Relaxed structures from a DFT study of gaseous GaCl2I; name: dichloroiodogallium

They can include metastable forms and fragments. An ion may have rearranged or come apart. Learned potentials proposed many of the starting structures.

The neutral form of GaCl2I (2 Cl, 1 Ga and 1 I atoms, singlet), relaxed in ωB97X-D3(BJ):
4
pbc="F F F"
Ga 0.03 0.034 -0.041
Cl -0.498 -0.008 -2.088
Cl 1.586 1.338 0.551
I -1.118 -1.363 1.577

The cation of GaCl2I (2 Cl, 1 Ga and 1 I atoms, charge +1, doublet), relaxed in ωB97X-D3(BJ):
4
pbc="F F F"
Ga 0.158 0.191 -0.222
Cl -0.675 -0.159 -2.077
Cl 1.591 1.291 0.775
I -1.074 -1.323 1.524

The anion of GaCl2I (2 Cl, 1 Ga and 1 I atoms, charge -1, doublet), relaxed in ωB97X-D3(BJ):
4
pbc="F F F"
Ga -0.369 0.529 0.063
Cl -0.407 -0.089 -2.099
Cl 1.752 1.111 0.527
I -0.975 -1.55 1.509
